Relaxed surfaces of CuIr (Fd-3m)

Miller indices refer to the conventional cell with roughly a = 7.5 Å. A slab's termination, or an adsorbate's site, needn't be the most stable one. Unless it was free, the lattice is the bulk crystal's, which may come from another functional.

A (111) slab (8 Cu and 8 Ir atoms), relaxed in r2SCAN with the first 8 atoms held:
16
Lattice="5.2944 0 0 -2.6472 4.5851 0 0 0 20.8043" pbc="T T F"
Cu 3.971 0.764 5.805
Ir 1.324 0.76 5.937
Ir -0.003 3.059 5.937
Ir 2.651 3.059 5.937
Cu 0 0 8.071
Cu 2.647 0 8.071
Cu -1.324 2.293 8.071
Ir 1.324 2.293 8.071
Ir -0.02 1.517 10.209
Ir 2.667 1.517 10.209
Cu -1.324 3.821 10.219
Ir 1.324 3.844 10.209
Cu 1.324 0.76 12.351
Ir 3.971 0.764 12.36
Cu -0.004 3.059 12.351
Cu 2.651 3.059 12.351

A (111) slab (8 Cu and 8 Ir atoms), relaxed in r2SCAN with the first 8 atoms held:
16
Lattice="5.2944 0 0 -2.6472 4.5851 0 0 0 20.8043" pbc="T T F"
Cu 1.324 0.756 5.933
Ir 3.971 0.764 5.941
Cu -0.007 3.061 5.933
Cu 2.654 3.061 5.933
Ir 0 1.528 8.071
Ir 2.647 1.528 8.071
Cu -1.324 3.821 8.071
Ir 1.324 3.821 8.071
Cu 2.654 0.004 10.223
Cu 5.287 0.004 10.223
Ir 1.324 2.293 10.218
Cu 3.971 2.285 10.223
Ir 1.324 0.76 12.356
Ir -0.004 3.059 12.356
Ir 2.651 3.059 12.356
Cu 3.971 0.764 12.49

A (111) slab with H2O added as an adsorbate (24 Cu, 2 H, 24 Ir and 1 O atoms), relaxed in r2SCAN with the first 24 atoms held:
51
Lattice="0 9.1702 0 -7.9416 4.5851 0 0 0 20.8043" pbc="T T F"
Cu -1.324 0.764 5.805
Cu -3.971 5.349 5.805
Cu -6.618 9.934 5.805
Ir -5.298 3.059 5.937
Ir -2.644 3.059 5.937
Ir -0.003 3.059 5.937
Ir -6.618 5.345 5.937
Ir -1.324 5.345 5.937
Ir -5.291 7.644 5.937
Ir -2.651 7.644 5.937
Ir -3.971 9.93 5.937
Ir -7.938 12.229 5.937
Cu 0 0 8.071
Ir -3.971 2.293 8.071
Cu -1.324 2.293 8.071
Cu -5.294 4.585 8.071
Cu -2.647 4.585 8.071
Cu 0 4.585 8.071
Ir -6.618 6.878 8.071
Cu -3.971 6.878 8.071
Ir -1.324 6.878 8.071
Cu -5.294 9.17 8.071
Cu -2.647 9.17 8.071
Cu -6.618 11.463 8.071
Ir -2.627 1.519 10.207
Ir -0.017 1.516 10.209
Ir -3.971 3.839 10.228
Cu -1.323 3.821 10.21
Ir -5.278 6.105 10.232
Ir -2.663 6.105 10.232
Ir -6.616 8.427 10.21
Cu -3.971 8.406 10.219
Ir -1.326 8.427 10.21
Ir -7.925 10.686 10.209
Ir -5.314 10.689 10.207
Cu -6.619 12.991 10.21
Cu -2.621 3.049 12.334
Cu -6.635 5.33 12.338
Cu -1.307 5.33 12.338
Cu -5.294 7.659 12.341
Cu -2.648 7.659 12.341
Cu -5.32 12.219 12.334
Cu 0 3.056 12.357
Ir -3.971 5.34 12.398
Cu 0 7.641 12.357
Ir -6.617 9.934 12.363
Cu -3.971 9.941 12.355
Ir -1.325 9.934 12.363
O -3.971 5.304 14.633
H -4.743 4.758 14.838
H -3.199 4.758 14.838

A (111) slab with H2O added as an adsorbate (24 Cu, 2 H, 24 Ir and 1 O atoms), relaxed in r2SCAN with the first 24 atoms held:
51
Lattice="0 9.1702 0 -7.9416 4.5851 0 0 0 20.8043" pbc="T T F"
Cu -1.324 0.764 5.805
Cu -3.971 5.349 5.805
Cu -6.618 9.934 5.805
Ir -5.298 3.059 5.937
Ir -2.644 3.059 5.937
Ir -0.003 3.059 5.937
Ir -6.618 5.345 5.937
Ir -1.324 5.345 5.937
Ir -5.291 7.644 5.937
Ir -2.651 7.644 5.937
Ir -3.971 9.93 5.937
Ir -7.938 12.229 5.937
Cu 0 0 8.071
Ir -3.971 2.293 8.071
Cu -1.324 2.293 8.071
Cu -5.294 4.585 8.071
Cu -2.647 4.585 8.071
Cu 0 4.585 8.071
Ir -6.618 6.878 8.071
Cu -3.971 6.878 8.071
Ir -1.324 6.878 8.071
Cu -5.294 9.17 8.071
Cu -2.647 9.17 8.071
Cu -6.618 11.463 8.071
Ir -3.967 3.848 10.197
Cu -1.325 3.815 10.213
Ir -2.662 6.099 10.197
Ir -6.618 8.427 10.195
Cu -3.971 8.4 10.213
Ir -1.328 8.433 10.196
Ir -7.919 10.684 10.202
Ir -5.318 10.684 10.201
Ir -2.633 10.684 10.196
Ir 0 1.505 10.253
Cu -6.619 3.822 10.255
Ir -5.296 6.091 10.254
Cu -5.255 3.044 12.332
Cu -0.023 3.095 12.34
Cu -0.04 7.63 12.333
Cu -5.272 7.681 12.34
Cu -2.647 3.066 12.353
Ir -3.934 5.36 12.356
Cu -1.319 5.355 12.351
Cu -2.648 7.652 12.353
Cu -3.976 9.941 12.351
Ir -1.362 9.947 12.355
Ir -6.618 9.962 12.362
Cu -6.618 5.402 12.451
O -6.63 5.184 14.594
H -5.911 4.563 14.778
H -7.445 4.695 14.774

A (111) slab with NH3 added as an adsorbate (24 Cu, 3 H, 24 Ir and 1 N atoms), relaxed in r2SCAN with the first 24 atoms held:
52
Lattice="0 9.1702 0 -7.9416 4.5851 0 0 0 20.8043" pbc="T T F"
Cu -1.324 0.764 5.805
Cu -3.971 5.349 5.805
Cu -6.618 9.934 5.805
Ir -5.298 3.059 5.937
Ir -2.644 3.059 5.937
Ir -0.003 3.059 5.937
Ir -6.618 5.345 5.937
Ir -1.324 5.345 5.937
Ir -5.291 7.644 5.937
Ir -2.651 7.644 5.937
Ir -3.971 9.93 5.937
Ir -7.938 12.229 5.937
Cu 0 0 8.071
Ir -3.971 2.293 8.071
Cu -1.324 2.293 8.071
Cu -5.294 4.585 8.071
Cu -2.647 4.585 8.071
Cu 0 4.585 8.071
Ir -6.618 6.878 8.071
Cu -3.971 6.878 8.071
Ir -1.324 6.878 8.071
Cu -5.294 9.17 8.071
Cu -2.647 9.17 8.071
Cu -6.618 11.463 8.071
Ir -2.63 1.519 10.211
Ir -0.017 1.518 10.211
Cu -6.618 3.82 10.213
Ir -3.97 3.841 10.211
Cu -1.323 3.821 10.213
Ir -5.278 6.103 10.211
Ir -2.665 6.104 10.211
Ir -6.618 8.426 10.228
Cu -3.971 8.406 10.213
Ir -1.324 8.426 10.211
Ir -7.925 10.689 10.228
Ir -5.311 10.689 10.228
Cu -0.021 3.049 12.334
Cu -5.298 3.079 12.335
Cu -1.341 5.335 12.335
Cu -5.273 7.634 12.334
Cu -3.954 9.92 12.334
Cu -7.938 12.249 12.334
Ir -1.324 0.764 12.364
Cu -2.648 3.056 12.361
Ir -3.971 5.349 12.364
Cu -6.618 5.35 12.361
Cu -2.646 7.641 12.361
Ir -6.618 9.934 12.418
N -6.618 9.935 14.559
H -7.439 9.454 14.908
H -5.79 9.463 14.907
H -6.623 10.887 14.907

A (111) slab with NH3 added as an adsorbate (24 Cu, 3 H, 24 Ir and 1 N atoms), relaxed in r2SCAN with the first 24 atoms held:
52
Lattice="0 9.1702 0 -7.9416 4.5851 0 0 0 20.8043" pbc="T T F"
Ir -1.324 0.764 5.941
Cu -5.302 3.061 5.933
Cu -2.64 3.061 5.933
Cu -0.007 3.061 5.933
Cu -6.618 5.341 5.933
Ir -3.971 5.349 5.941
Cu -1.324 5.341 5.933
Cu -5.287 7.646 5.933
Cu -2.654 7.646 5.933
Ir -6.618 9.934 5.941
Cu -3.971 9.926 5.933
Cu -7.934 12.231 5.933
Ir -2.647 1.528 8.071
Ir 0 1.528 8.071
Cu -6.618 3.821 8.071
Ir -3.971 3.821 8.071
Cu -1.324 3.821 8.071
Ir -5.294 6.113 8.071
Ir -2.647 6.113 8.071
Ir 0 6.113 8.071
Ir -6.618 8.406 8.071
Cu -3.971 8.406 8.071
Ir -1.324 8.406 8.071
Ir -5.294 10.699 8.071
Cu -0.007 0.022 10.223
Cu -1.327 2.296 10.212
Cu -5.29 4.619 10.222
Cu -2.652 4.619 10.223
Ir -6.619 6.913 10.212
Cu -3.971 6.888 10.196
Ir -1.323 6.913 10.212
Cu -7.935 9.193 10.223
Cu -5.273 9.211 10.249
Cu -6.615 11.466 10.212
Ir -3.971 2.353 10.252
Cu -2.67 9.211 10.25
Ir -5.321 3.114 12.322
Ir -2.621 3.114 12.323
Ir -5.28 7.647 12.313
Ir -2.663 7.648 12.313
Ir -0.009 3.079 12.355
Ir -6.627 5.383 12.375
Ir -1.315 5.383 12.375
Ir -7.933 12.249 12.355
Cu -1.312 0.79 12.454
Cu -3.971 5.375 12.471
Cu -6.629 9.96 12.456
Ir -3.972 9.957 12.529
N -3.966 9.962 14.645
H -4.763 9.447 15.007
H -3.114 9.541 15.001
H -4.019 10.927 14.954
